Relaxed point defects in SnGeTe2 (R3m)

Each is one defect in a periodic cell, named by the atoms that it adds and removes. Nearby atoms may have rearranged, and its site needn't be the most stable one. Unless it was free, the lattice is the bulk crystal's, which may come from another functional.

One Te vacancy (Ge12Sn12Te23, charge +2), relaxed in r2SCAN+rVV10:
47
Lattice="-8.6272 2.4905 -7.3329 -2.1568 -8.7166 -7.3329 -10.784 1.2452 7.3329" pbc="T T T"
Ge -10.843 -3.763 -11.014
Te -12.867 -2.51 -9.576
Te -10.76 -6.218 -9.541
Te -6.401 -6.197 -9.492
Te -8.554 -2.447 -9.491
Sn -17.295 -5.002 -7.449
Sn -12.979 -5.003 -7.315
Sn -8.677 -5 -7.33
Sn -4.328 -5.025 -7.332
Sn -15.145 -1.275 -7.332
Sn -10.834 -1.26 -7.322
Sn -6.52 -1.225 -7.341
Te -15.094 -3.731 -5.654
Te -4.243 -7.493 -5.603
Te -8.567 -7.443 -5.626
Te -10.727 -3.706 -5.621
Te -6.391 -3.692 -5.642
Te -12.89 0.028 -5.622
Te -8.606 0.06 -5.618
Ge -15.21 1.197 -3.756
Ge -10.851 -6.255 -3.677
Ge -6.556 -6.251 -3.733
Ge -15.199 -6.23 -3.657
Ge -13.036 -2.553 -3.746
Ge -4.441 -2.553 -3.689
Ge -8.711 -2.546 -3.728
Ge -6.531 1.193 -3.669
Ge -10.849 1.23 -3.602
Ge -17.218 -2.47 -3.547
Te -12.912 -4.927 -2.269
Te -8.559 -4.949 -2.263
Te -17.188 2.483 -2.269
Te -10.728 -1.357 -2.155
Te -15.071 -1.238 -2.241
Te -6.441 -1.192 -2.24
Te -13.007 2.6 -2.156
Te -2.045 -1.189 -2.136
Sn -10.832 -3.76 -0.116
Sn -0.073 -0.033 -0.076
Sn -8.669 -0.022 0.026
Sn -4.357 -0.028 0.009
Sn -12.943 0.006 0.061
Te -12.836 -2.456 1.676
Te -8.61 -2.503 1.684
Te -15.013 1.303 1.69
Te -10.711 1.279 1.725
Ge -10.837 -1.315 3.67

One Te vacancy (Ge12Sn12Te23, charge -2), loosely relaxed in r2SCAN+rVV10:
47
Lattice="-8.6272 2.4905 -7.3329 -2.1568 -8.7166 -7.3329 -10.784 1.2452 7.3329" pbc="T T T"
Ge -10.703 -3.84 -11.104
Te -6.419 -6.146 -9.572
Te -12.85 -2.356 -9.626
Te -8.576 -2.41 -9.585
Te -10.768 -6.177 -9.495
Sn -17.425 -4.86 -7.353
Sn -13.026 -4.947 -7.418
Sn -8.644 -4.926 -7.363
Sn -10.867 -1.209 -7.424
Te -8.544 -7.369 -5.661
Te -4.252 -7.343 -5.65
Te -15.035 -3.614 -5.7
Te -10.72 -3.623 -5.686
Te -6.379 -3.61 -5.676
Te -12.884 0.111 -5.675
Te -8.58 0.107 -5.66
Sn -19.369 -3.96 -5.361
Ge -4.149 -2.523 -3.887
Ge -17.471 -2.575 -3.786
Ge -15.29 1.183 -3.831
Ge -15.118 -6.164 -3.664
Ge -10.941 -6.215 -3.742
Ge -13.057 -2.481 -3.707
Ge -8.752 -2.48 -3.704
Ge -10.9 1.231 -3.666
Ge -6.568 -6.141 -3.647
Ge -6.724 1.237 -3.644
Te -15.041 -1.168 -2.26
Te -6.362 -1.182 -2.304
Te -2.067 -1.145 -2.266
Te -17.24 2.591 -2.285
Te -12.888 -4.882 -2.244
Te -8.653 -4.847 -2.203
Te -10.745 -1.201 -2.228
Te -12.887 2.618 -2.236
Sn -6.559 -3.665 -0.072
Sn -12.996 -0.052 -0.082
Sn -8.639 -0.037 -0.054
Sn -12.869 -7.335 0.047
Sn -15.087 -3.677 -0.034
Sn -17.263 0.078 -0.02
Sn -4.345 0.054 -0.03
Te -12.796 -2.476 1.649
Te -10.706 1.329 1.626
Te -15.005 1.37 1.593
Te -8.61 -2.443 1.667
Ge -10.896 -1.252 3.585

One Te vacancy (Ge12Sn12Te23, charge +1, atomic moments summing to 0.5 μB), relaxed in r2SCAN+rVV10:
47
Lattice="-8.6272 2.4905 -7.3329 -2.1568 -8.7166 -7.3329 -10.784 1.2452 7.3329" pbc="T T T"
Ge -10.85 -3.724 -11
Te -10.737 -6.201 -9.555
Te -12.876 -2.486 -9.576
Te -6.383 -6.194 -9.495
Te -8.54 -2.44 -9.498
Sn -13.009 -5.015 -7.359
Sn -17.589 -4.696 -7.356
Sn -8.68 -5.004 -7.337
Sn -4.312 -5.013 -7.314
Sn -15.114 -1.266 -7.304
Sn -10.819 -1.258 -7.331
Sn -6.504 -1.221 -7.32
Te -15.118 -3.729 -5.673
Te -8.567 -7.455 -5.641
Te -4.224 -7.46 -5.624
Te -10.738 -3.707 -5.64
Te -6.395 -3.696 -5.642
Te -12.873 0.033 -5.626
Te -8.571 0.058 -5.625
Ge -10.866 -6.262 -3.694
Ge -6.535 -6.339 -3.707
Ge -15.211 -6.246 -3.672
Ge -13.016 -2.54 -3.726
Ge -8.776 -2.49 -3.715
Ge -4.411 -2.528 -3.747
Ge -15.182 1.212 -3.734
Ge -6.49 1.162 -3.657
Ge -17.184 -2.462 -3.571
Ge -10.85 1.223 -3.583
Te -12.886 -4.941 -2.25
Te -8.556 -4.948 -2.284
Te -17.185 2.511 -2.256
Te -10.772 -1.29 -2.166
Te -15.051 -1.227 -2.242
Te -6.429 -1.209 -2.238
Te -2.076 -1.206 -2.167
Te -12.963 2.523 -2.16
Sn -0.069 -0.04 -0.095
Sn -10.717 -4.122 -0.01
Sn -8.691 -0.036 -0.011
Sn -4.344 -0.023 0.002
Sn -12.977 -0.002 0.09
Te -12.785 -2.519 1.672
Te -8.609 -2.514 1.674
Te -10.714 1.28 1.707
Te -15.058 1.391 1.691
Ge -10.853 -1.324 3.66

One Te vacancy (Ge12Sn12Te23, charge -3, atomic moments summing to 0.5 μB), relaxed in r2SCAN+rVV10:
47
Lattice="-8.6272 2.4905 -7.3329 -2.1568 -8.7166 -7.3329 -10.784 1.2452 7.3329" pbc="T T T"
Ge -10.684 -3.77 -11.187
Te -10.721 -6.165 -9.55
Te -6.404 -6.132 -9.574
Te -12.882 -2.39 -9.58
Te -8.572 -2.418 -9.583
Sn -13.014 -4.952 -7.423
Sn -8.663 -4.96 -7.381
Sn -10.86 -1.216 -7.417
Sn -17.421 -4.838 -7.33
Sn -6.502 -1.196 -7.33
Te -8.549 -7.398 -5.656
Te -15.031 -3.635 -5.673
Te -10.71 -3.647 -5.674
Te -12.882 0.092 -5.668
Te -8.577 0.09 -5.654
Te -4.257 -7.366 -5.649
Te -6.399 -3.657 -5.632
Sn -19.393 -3.73 -5.497
Ge -17.466 -2.538 -3.834
Ge -4.194 -2.506 -3.842
Ge -15.292 1.173 -3.834
Ge -6.581 1.385 -3.812
Ge -15.104 -6.164 -3.67
Ge -10.944 -6.239 -3.744
Ge -13.079 -2.503 -3.719
Ge -8.711 -2.456 -3.667
Ge -6.575 -6.152 -3.633
Ge -10.873 1.23 -3.647
Te -15.052 -1.187 -2.25
Te -17.226 2.568 -2.255
Te -12.885 -4.902 -2.224
Te -8.657 -4.881 -2.206
Te -10.755 -1.207 -2.213
Te -6.409 -1.186 -2.234
Te -2.07 -1.153 -2.243
Te -12.882 2.568 -2.217
Sn -6.521 -3.659 -0.137
Sn -13.018 -0.03 -0.074
Sn -8.635 -0.041 -0.091
Sn -4.373 0.03 -0.072
Sn -12.863 -7.327 0.048
Sn -15.097 -3.687 -0.008
Te -15.046 1.348 1.649
Te -10.723 1.308 1.648
Te -12.84 -2.47 1.705
Te -8.593 -2.452 1.672
Ge -10.889 -1.25 3.588

One Ge vacancy (Ge11Sn12Te24, charge -2), relaxed in r2SCAN+rVV10:
47
Lattice="-8.6272 2.4905 -7.3329 -2.1568 -8.7166 -7.3329 -10.784 1.2452 7.3329" pbc="T T T"
Ge -10.877 -3.787 -11.028
Te -10.72 -6.2 -9.559
Te -6.435 -6.213 -9.53
Te -12.869 -2.457 -9.544
Te -8.591 -2.486 -9.54
Sn -17.324 -5.034 -7.367
Sn -12.99 -5.026 -7.339
Sn -8.661 -5 -7.268
Sn -10.798 -1.28 -7.299
Te -15.037 -3.713 -5.652
Te -8.584 -7.46 -5.607
Te -4.243 -7.419 -5.646
Te -19.346 -3.71 -5.641
Te -10.746 -3.705 -5.605
Te -6.416 -3.714 -5.6
Te -12.867 0.028 -5.619
Te -8.53 0.029 -5.645
Ge -6.54 -6.204 -3.689
Ge -8.645 -2.561 -3.686
Ge -4.43 -2.556 -3.698
Ge -17.33 -2.533 -3.652
Ge -10.896 1.18 -3.709
Ge -6.565 1.189 -3.697
Ge -15.125 -6.224 -3.624
Ge -13.015 -2.592 -3.643
Ge -15.229 1.227 -3.643
Te -12.896 -4.986 -2.173
Te -8.549 -4.947 -2.206
Te -15.075 -1.241 -2.209
Te -10.728 -1.237 -2.22
Te -6.404 -1.217 -2.212
Te -2.081 -1.207 -2.245
Te -17.223 2.505 -2.177
Te -12.896 2.522 -2.222
Sn -15.056 -3.763 -0.129
Sn -6.553 -3.786 -0.096
Sn -17.25 0.041 -0.126
Sn -10.867 -3.773 -0.036
Sn -12.915 0.011 0.039
Sn -8.694 -0.02 -0.008
Sn -4.353 0.006 0.027
Te -12.867 -2.469 1.707
Te -8.574 -2.464 1.679
Te -15.035 1.278 1.701
Te -10.712 1.283 1.709
Ge -10.799 -1.277 3.701
Sn -10.809 1.234 7.283

One Sn vacancy (Ge12Sn11Te24, charge -2), relaxed in r2SCAN+rVV10:
47
Lattice="-8.6272 2.4905 -7.3329 -2.1568 -8.7166 -7.3329 -10.784 1.2452 7.3329" pbc="T T T"
Ge -10.887 -3.787 -11.021
Te -6.428 -6.215 -9.568
Te -8.592 -2.473 -9.571
Te -10.725 -6.199 -9.54
Te -12.853 -2.449 -9.532
Sn -17.333 -4.952 -7.383
Sn -4.338 -5.067 -7.313
Sn -12.992 -4.999 -7.348
Sn -8.656 -4.998 -7.298
Sn -10.761 -1.22 -7.288
Sn -6.558 -1.222 -7.311
Te -8.559 -7.455 -5.604
Te -4.209 -7.489 -5.591
Te -19.382 -3.733 -5.634
Te -15.04 -3.698 -5.634
Te -10.725 -3.702 -5.616
Te -6.419 -3.708 -5.618
Te -12.862 0.04 -5.624
Te -8.574 0.08 -5.592
Ge -6.392 -6.294 -3.82
Ge -17.447 -2.603 -3.813
Ge -8.637 -2.389 -3.813
Ge -15.209 -6.297 -3.683
Ge -10.838 1.224 -3.705
Ge -6.567 1.188 -3.684
Ge -10.839 -6.258 -3.613
Ge -13.01 -2.58 -3.611
Ge -4.281 -2.472 -3.621
Ge -15.209 1.241 -3.606
Te -12.915 -5.009 -2.182
Te -8.575 -4.965 -2.211
Te -15.038 -1.229 -2.191
Te -10.708 -1.226 -2.218
Te -6.382 -1.206 -2.201
Te -2.083 -1.204 -2.188
Te -17.268 2.522 -2.176
Te -12.888 2.533 -2.22
Sn -12.998 -0.033 -0.051
Sn -10.795 -3.819 -0.046
Sn -6.542 -3.778 -0.037
Sn -8.674 -0.037 -0.022
Sn -4.278 0.009 0.052
Te -12.871 -2.472 1.686
Te -8.563 -2.471 1.698
Te -15.035 1.281 1.687
Te -10.713 1.278 1.692
Ge -10.909 -1.3 3.646

One interstitial Te atom (Ge12Sn12Te25, charge -2), relaxed in r2SCAN+rVV10:
49
Lattice="-8.6272 2.4905 -7.3329 -2.1568 -8.7166 -7.3329 -10.784 1.2452 7.3329" pbc="T T T"
Ge -10.514 -3.731 -11.217
Te -10.551 -6.102 -9.765
Te -6.341 -6.043 -9.722
Te -8.431 -2.464 -9.718
Te -12.366 -2.78 -9.579
Sn -12.795 -5.135 -7.488
Sn -17.233 -5.147 -7.411
Sn -8.61 -4.963 -7.366
Sn -10.658 -1.309 -7.442
Sn -4.389 -4.967 -7.32
Sn -6.487 -1.321 -7.331
Te -19.211 -3.61 -5.867
Sn -15.158 -1.282 -5.93
Te -12.557 0.216 -5.761
Te -8.575 -7.408 -5.686
Te -14.91 -4.197 -5.743
Te -10.717 -3.738 -5.674
Te -4.172 -7.382 -5.636
Te -6.447 -3.727 -5.588
Te -8.471 0.061 -5.649
Ge -11.136 -6.439 -3.872
Ge -6.328 1.504 -3.89
Ge -15.184 -6.397 -3.763
Ge -17.226 -2.449 -3.832
Ge -12.939 -2.643 -3.724
Ge -15.222 1.316 -3.726
Ge -10.761 1.268 -3.738
Ge -6.75 -6.026 -3.348
Ge -8.616 -2.856 -3.346
Ge -4.621 -2.641 -3.186
Te -15.047 -1.216 -2.36
Te -9.252 -5.359 -2.334
Te -13.022 -5.014 -2.323
Te -10.747 -1.224 -2.287
Te -17.306 2.418 -2.318
Te -12.905 2.511 -2.286
Te -6.42 -0.572 -2.24
Te -2.183 -1.278 -2.147
Te -6.6 -3.779 -1.561
Sn -8.687 0.216 -0.159
Sn -10.916 -3.618 -0.085
Sn -13.048 -0.063 -0.145
Sn -4.292 0.147 -0.12
Sn -0.04 -0.027 -0.018
Te -8.931 -2.099 1.589
Te -15.097 1.15 1.647
Te -11.024 1.115 1.627
Te -13.003 -2.454 1.655
Ge -10.973 -1.239 3.578

One interstitial Te atom (Ge12Sn12Te25, charge -1, atomic moments summing to 0.7 μB), loosely relaxed in r2SCAN+rVV10:
49
Lattice="-8.6272 2.4905 -7.3329 -2.1568 -8.7166 -7.3329 -10.784 1.2452 7.3329" pbc="T T T"
Ge -10.522 -3.746 -11.211
Te -10.587 -6.121 -9.738
Te -6.371 -6.048 -9.708
Te -8.442 -2.488 -9.702
Te -12.371 -2.781 -9.591
Sn -12.808 -5.107 -7.492
Sn -17.241 -5.119 -7.434
Sn -10.674 -1.313 -7.435
Sn -8.626 -4.971 -7.324
Sn -4.38 -4.971 -7.317
Sn -6.488 -1.305 -7.325
Sn -15.153 -1.284 -5.973
Te -19.224 -3.621 -5.871
Te -8.571 -7.418 -5.67
Te -14.899 -4.147 -5.727
Te -10.726 -3.731 -5.66
Te -8.483 0.057 -5.653
Te -12.609 0.19 -5.744
Te -4.183 -7.384 -5.645
Te -6.459 -3.731 -5.598
Ge -6.352 1.499 -3.883
Ge -11.158 -6.44 -3.842
Ge -17.225 -2.45 -3.817
Ge -15.199 -6.355 -3.739
Ge -12.932 -2.638 -3.707
Ge -15.214 1.326 -3.711
Ge -10.773 1.26 -3.73
Ge -6.703 -6.026 -3.362
Ge -8.585 -2.817 -3.354
Ge -4.62 -2.64 -3.241
Te -9.236 -5.352 -2.366
Te -15.047 -1.215 -2.369
Te -13.028 -5.006 -2.292
Te -10.742 -1.212 -2.284
Te -6.431 -0.584 -2.254
Te -17.308 2.418 -2.292
Te -12.893 2.506 -2.283
Te -2.181 -1.278 -2.207
Te -6.572 -3.773 -1.577
Sn -8.676 0.187 -0.157
Sn -10.891 -3.646 -0.113
Sn -13.041 -0.061 -0.13
Sn -4.311 0.139 -0.117
Sn -0.041 -0.025 -0.02
Te -12.979 -2.483 1.637
Te -8.876 -2.118 1.601
Te -10.99 1.133 1.595
Te -15.105 1.18 1.637
Ge -10.939 -1.27 3.592

One interstitial Ge atom (Ge13Sn12Te24, charge +2), relaxed in r2SCAN+rVV10:
49
Lattice="-8.6272 2.4905 -7.3329 -2.1568 -8.7166 -7.3329 -10.784 1.2452 7.3329" pbc="T T T"
Ge -10.799 -3.807 -11.005
Te -12.942 -2.745 -9.634
Te -10.77 -6.219 -9.519
Te -6.43 -6.236 -9.515
Te -8.618 -2.447 -9.514
Sn -8.791 -5.066 -7.437
Sn -17.304 -4.982 -7.363
Sn -4.362 -5.046 -7.372
Sn -6.558 -1.241 -7.367
Sn -13.031 -5.011 -7.328
Sn -21.521 -4.942 -7.293
Sn -15.178 -1.292 -7.305
Sn -10.802 -1.28 -7.196
Te -8.637 -7.464 -5.657
Te -10.778 -3.756 -5.655
Te -6.499 -3.752 -5.681
Te -4.257 -7.477 -5.616
Te -19.275 -3.658 -5.607
Te -15.086 -3.693 -5.633
Te -8.608 0.056 -5.623
Te -12.899 0.023 -5.454
Ge -4.455 -2.567 -4.241
Ge -6.607 -6.317 -3.696
Ge -15.131 -6.193 -3.701
Ge -13.046 -2.5 -3.664
Ge -8.78 -2.531 -3.698
Ge -15.156 1.172 -3.663
Ge -6.547 1.282 -3.667
Ge -10.919 -6.3 -3.643
Ge -17.333 -2.529 -3.595
Ge -10.953 1.158 -3.644
Te -6.691 -1.118 -2.296
Te -8.613 -4.964 -2.169
Te -12.917 -4.936 -2.213
Te -10.781 -1.268 -2.206
Te -15.06 -1.228 -2.183
Te -1.798 -1.041 -2.228
Te -17.204 2.484 -2.218
Te -12.963 2.509 -2.204
Ge -4.167 -2.411 -1.653
Sn -10.821 -3.765 -0.021
Sn -8.707 -0.059 -0.004
Sn -12.977 -0.008 -0.02
Sn -4.347 -0.006 0.142
Te -8.578 -2.505 1.7
Te -12.954 -2.441 1.741
Te -15.057 1.221 1.739
Te -10.754 1.26 1.747
Ge -10.78 -1.28 3.621

One interstitial Ge atom (Ge13Sn12Te24, charge +1, atomic moments summing to 0.6 μB), relaxed in r2SCAN+rVV10:
49
Lattice="-8.6272 2.4905 -7.3329 -2.1568 -8.7166 -7.3329 -10.784 1.2452 7.3329" pbc="T T T"
Ge -10.793 -3.81 -11.007
Te -12.931 -2.809 -9.571
Te -10.764 -6.213 -9.513
Te -6.439 -6.237 -9.515
Te -8.619 -2.456 -9.514
Sn -8.765 -5.052 -7.416
Sn -4.379 -5.053 -7.371
Sn -17.297 -4.932 -7.366
Sn -6.571 -1.252 -7.363
Sn -21.556 -4.958 -7.312
Sn -13.011 -5.023 -7.298
Sn -15.132 -1.268 -7.292
Sn -10.865 -1.265 -7.251
Te -6.469 -3.731 -5.65
Te -8.62 -7.472 -5.649
Te -4.293 -7.482 -5.625
Te -19.301 -3.669 -5.599
Te -15.074 -3.694 -5.607
Te -10.781 -3.734 -5.65
Te -8.624 0.034 -5.638
Te -12.906 0.021 -5.443
Ge -4.307 -2.499 -4.355
Ge -6.572 -6.32 -3.699
Ge -15.103 -6.205 -3.687
Ge -8.783 -2.514 -3.698
Ge -15.161 1.183 -3.65
Ge -10.941 1.166 -3.65
Ge -6.561 1.269 -3.675
Ge -10.899 -6.288 -3.64
Ge -17.337 -2.535 -3.598
Ge -13.043 -2.512 -3.648
Te -8.587 -4.953 -2.193
Te -12.9 -4.939 -2.192
Te -10.796 -1.26 -2.195
Te -15.051 -1.225 -2.172
Te -6.782 -1.081 -2.229
Te -1.826 -1.07 -2.221
Te -17.196 2.503 -2.195
Te -12.962 2.498 -2.196
Ge -4.372 -2.486 -1.814
Sn -10.76 -3.78 -0.041
Sn -12.969 -0.012 -0.008
Sn -8.71 -0.036 0.03
Sn -4.367 -0.053 0.095
Te -12.893 -2.48 1.706
Te -8.577 -2.498 1.72
Te -15.06 1.27 1.714
Te -10.775 1.254 1.798
Ge -10.762 -1.261 3.628

One interstitial Sn atom (Ge12Sn13Te24, charge +4), relaxed in r2SCAN+rVV10:
49
Lattice="-8.6272 2.4905 -7.3329 -2.1568 -8.7166 -7.3329 -10.784 1.2452 7.3329" pbc="T T T"
Sn -10.739 -6.197 -14.577
Ge -10.899 -3.773 -11.053
Te -10.757 -6.221 -9.568
Te -12.929 -2.487 -9.561
Te -6.502 -6.223 -9.543
Te -8.627 -2.532 -9.533
Sn -4.405 -5.074 -7.38
Sn -12.947 -4.964 -7.35
Sn -17.21 -4.853 -7.383
Sn -6.581 -1.262 -7.371
Sn -8.738 -5.044 -7.326
Sn -15.115 -1.254 -7.323
Sn -10.844 -1.258 -7.32
Te -8.545 -7.452 -5.591
Te -4.288 -7.48 -5.605
Te -19.264 -3.658 -5.587
Te -14.999 -3.722 -5.585
Te -10.716 -3.678 -5.593
Te -6.424 -3.709 -5.594
Te -12.905 0.015 -5.617
Te -8.615 0.017 -5.612
Ge -10.841 -6.255 -3.697
Ge -6.561 -6.259 -3.736
Ge -4.657 -2.688 -3.655
Ge -17.416 -2.581 -3.698
Ge -12.969 -2.506 -3.7
Ge -8.713 -2.524 -3.731
Ge -15.124 1.235 -3.697
Ge -6.557 1.169 -3.727
Ge -10.792 1.25 -3.686
Ge -15.09 -6.053 -3.503
Te -15.071 -1.242 -2.262
Te -12.864 -4.906 -2.194
Te -8.572 -4.948 -2.243
Te -10.721 -1.211 -2.175
Te -6.451 -1.241 -2.225
Te -17.135 2.519 -2.191
Te -12.877 2.533 -2.185
Te -1.91 -1.111 -1.88
Sn -13.057 -0.051 -0.503
Sn -10.65 -3.757 -0.058
Sn -8.634 -0.012 -0.014
Sn -4.362 -0.042 0.014
Te -12.872 -2.825 1.58
Te -15.323 1.472 1.602
Te -10.585 1.369 1.68
Te -8.574 -2.423 1.752
Sn -13.12 -0.137 2.563
Ge -10.604 -1.339 3.836

One interstitial Sn atom (Ge12Sn13Te24, charge +2), loosely relaxed in r2SCAN+rVV10:
49
Lattice="-8.6272 2.4905 -7.3329 -2.1568 -8.7166 -7.3329 -10.784 1.2452 7.3329" pbc="T T T"
Ge -10.792 -3.808 -11.006
Te -12.954 -2.853 -9.63
Te -10.768 -6.215 -9.521
Te -6.433 -6.248 -9.51
Te -8.629 -2.447 -9.506
Sn -8.817 -5.084 -7.477
Sn -4.358 -5.058 -7.399
Sn -17.301 -4.962 -7.381
Sn -6.565 -1.232 -7.393
Sn -13.031 -5.029 -7.327
Sn -21.486 -4.919 -7.281
Sn -15.2 -1.311 -7.268
Sn -10.782 -1.302 -7.148
Te -8.667 -7.456 -5.654
Te -10.789 -3.786 -5.653
Te -6.509 -3.759 -5.72
Te -4.243 -7.475 -5.618
Te -15.082 -3.699 -5.627
Te -19.25 -3.641 -5.587
Te -8.601 0.067 -5.631
Te -12.888 0.032 -5.41
Ge -4.449 -2.568 -4.395
Ge -6.603 -6.336 -3.691
Ge -15.101 -6.19 -3.694
Ge -13.042 -2.494 -3.666
Ge -8.793 -2.519 -3.698
Ge -15.147 1.176 -3.665
Ge -6.551 1.288 -3.674
Ge -10.922 -6.306 -3.634
Ge -17.337 -2.534 -3.58
Ge -10.953 1.158 -3.641
Te -6.793 -1.074 -2.296
Te -8.609 -4.96 -2.163
Te -12.91 -4.915 -2.207
Te -10.799 -1.271 -2.205
Te -15.054 -1.223 -2.181
Te -1.712 -0.992 -2.207
Te -17.184 2.478 -2.211
Te -12.974 2.494 -2.201
Sn -4.203 -2.423 -1.655
Sn -10.8 -3.77 -0.043
Sn -12.967 -0.006 -0.017
Sn -8.72 -0.045 -0.006
Sn -4.35 0.03 0.201
Te -12.949 -2.452 1.731
Te -8.581 -2.494 1.705
Te -15.063 1.228 1.726
Te -10.768 1.252 1.775
Ge -10.766 -1.265 3.627

One interstitial Sn atom (Ge12Sn13Te24, charge +1, atomic moments summing to 0.6 μB), relaxed in r2SCAN+rVV10:
49
Lattice="-8.6272 2.4905 -7.3329 -2.1568 -8.7166 -7.3329 -10.784 1.2452 7.3329" pbc="T T T"
Ge -10.796 -3.818 -11.003
Te -12.952 -2.915 -9.577
Te -10.766 -6.217 -9.516
Te -6.447 -6.247 -9.505
Te -8.633 -2.458 -9.504
Sn -8.789 -5.067 -7.453
Sn -4.381 -5.063 -7.392
Sn -17.29 -4.906 -7.377
Sn -6.581 -1.244 -7.387
Sn -13.018 -5.042 -7.293
Sn -21.516 -4.934 -7.282
Sn -15.151 -1.28 -7.249
Sn -10.847 -1.281 -7.199
Te -6.497 -3.743 -5.683
Te -8.646 -7.472 -5.648
Te -4.284 -7.482 -5.624
Te -10.793 -3.761 -5.649
Te -19.272 -3.651 -5.575
Te -15.069 -3.696 -5.598
Te -8.622 0.043 -5.639
Te -12.9 0.025 -5.406
Ge -4.326 -2.5 -4.54
Ge -6.575 -6.333 -3.708
Ge -15.084 -6.196 -3.68
Ge -8.795 -2.507 -3.7
Ge -6.565 1.274 -3.674
Ge -10.899 -6.29 -3.629
Ge -17.336 -2.536 -3.578
Ge -13.039 -2.505 -3.645
Ge -15.151 1.185 -3.646
Ge -10.955 1.157 -3.644
Te -12.895 -4.922 -2.183
Te -8.578 -4.948 -2.199
Te -10.818 -1.271 -2.193
Te -15.045 -1.221 -2.165
Te -6.865 -1.043 -2.237
Te -1.732 -1.016 -2.194
Te -17.179 2.499 -2.187
Te -12.979 2.486 -2.198
Sn -4.333 -2.48 -1.838
Sn -10.735 -3.785 -0.048
Sn -12.954 0.001 -0.014
Sn -8.729 -0.03 0.035
Sn -4.366 -0.032 0.148
Te -12.884 -2.487 1.685
Te -8.576 -2.49 1.73
Te -15.065 1.29 1.69
Te -10.786 1.248 1.825
Ge -10.75 -1.255 3.631

Te in place of one Sn atom (Ge12Sn11Te25, charge +2), relaxed in r2SCAN+rVV10:
48
Lattice="-8.6272 2.4905 -7.3329 -2.1568 -8.7166 -7.3329 -10.784 1.2452 7.3329" pbc="T T T"
Ge -10.82 -3.75 -10.994
Te -10.728 -6.195 -9.579
Te -6.414 -6.209 -9.568
Te -12.888 -2.47 -9.564
Te -8.579 -2.458 -9.568
Sn -8.681 -5.009 -7.356
Sn -10.862 -1.289 -7.382
Sn -17.281 -4.989 -7.332
Sn -12.963 -4.99 -7.336
Sn -15.126 -1.257 -7.321
Te -8.791 2.398 -7.103
Te -6.378 -3.688 -5.72
Te -12.864 0.039 -5.653
Te -8.552 -7.441 -5.648
Te -4.329 -7.363 -5.631
Te -19.272 -3.661 -5.584
Te -15.017 -3.706 -5.632
Te -10.713 -3.693 -5.649
Te -8.54 -0.069 -5.631
Ge -15.163 -6.266 -3.677
Ge -10.868 -6.27 -3.682
Ge -6.524 -6.332 -3.658
Ge -13.013 -2.586 -3.662
Ge -4.436 -2.554 -3.677
Ge -17.337 -2.535 -3.651
Ge -8.748 -2.486 -3.653
Ge -15.225 1.242 -3.663
Ge -10.886 1.189 -3.681
Ge -6.512 1.235 -3.663
Te -8.534 -4.937 -2.285
Te -2.18 -1.264 -2.27
Te -12.87 -4.986 -2.181
Te -15.015 -1.199 -2.237
Te -10.756 -1.21 -2.227
Te -6.421 -1.215 -2.228
Te -17.222 2.546 -2.185
Te -12.882 2.489 -2.226
Sn -15.118 -3.688 -0.083
Sn -17.229 -0.038 -0.08
Sn -10.804 -3.751 -0.009
Sn -12.96 -0.008 0.024
Sn -8.65 -0.004 -0.005
Sn -4.394 -0.04 -0.047
Te -12.857 -2.467 1.677
Te -8.558 -2.437 1.696
Te -15.03 1.29 1.682
Te -10.703 1.289 1.694
Ge -10.857 -1.276 3.657

Te in place of one Sn atom (Ge12Sn11Te25, charge +1, atomic moments summing to 0.6 μB), relaxed in r2SCAN+rVV10:
48
Lattice="-8.6272 2.4905 -7.3329 -2.1568 -8.7166 -7.3329 -10.784 1.2452 7.3329" pbc="T T T"
Ge -10.83 -3.75 -10.994
Te -10.71 -6.187 -9.572
Te -6.409 -6.207 -9.575
Te -12.886 -2.472 -9.559
Te -8.578 -2.458 -9.58
Sn -8.679 -5.004 -7.351
Sn -10.84 -1.276 -7.381
Sn -17.289 -4.956 -7.311
Sn -12.965 -4.992 -7.337
Sn -15.11 -1.247 -7.304
Te -8.881 2.35 -7.082
Te -8.552 -7.449 -5.651
Te -10.721 -3.686 -5.655
Te -6.404 -3.697 -5.738
Te -4.341 -7.333 -5.613
Te -14.997 -3.692 -5.62
Te -8.508 -0.088 -5.61
Te -12.84 0.051 -5.645
Te -19.212 -3.635 -5.52
Ge -15.174 -6.28 -3.7
Ge -10.888 -6.281 -3.68
Ge -6.529 -6.331 -3.666
Ge -17.34 -2.54 -3.715
Ge -8.736 -2.487 -3.656
Ge -4.431 -2.548 -3.693
Ge -10.878 1.192 -3.667
Ge -6.513 1.224 -3.662
Ge -12.999 -2.591 -3.645
Ge -15.225 1.258 -3.646
Te -2.238 -1.29 -2.363
Te -8.536 -4.939 -2.297
Te -12.878 -5.001 -2.174
Te -14.981 -1.183 -2.206
Te -10.731 -1.207 -2.21
Te -6.425 -1.214 -2.224
Te -12.876 2.501 -2.217
Te -17.241 2.551 -2.177
Sn -15.136 -3.691 -0.096
Sn -17.238 -0.048 -0.094
Sn -10.782 -3.781 0.017
Sn -12.975 -0.017 0.001
Sn -8.656 -0.009 -0.005
Sn -4.373 -0.027 -0.042
Te -12.852 -2.476 1.664
Te -8.54 -2.433 1.71
Te -15.037 1.299 1.664
Te -10.71 1.285 1.701
Ge -10.88 -1.278 3.628
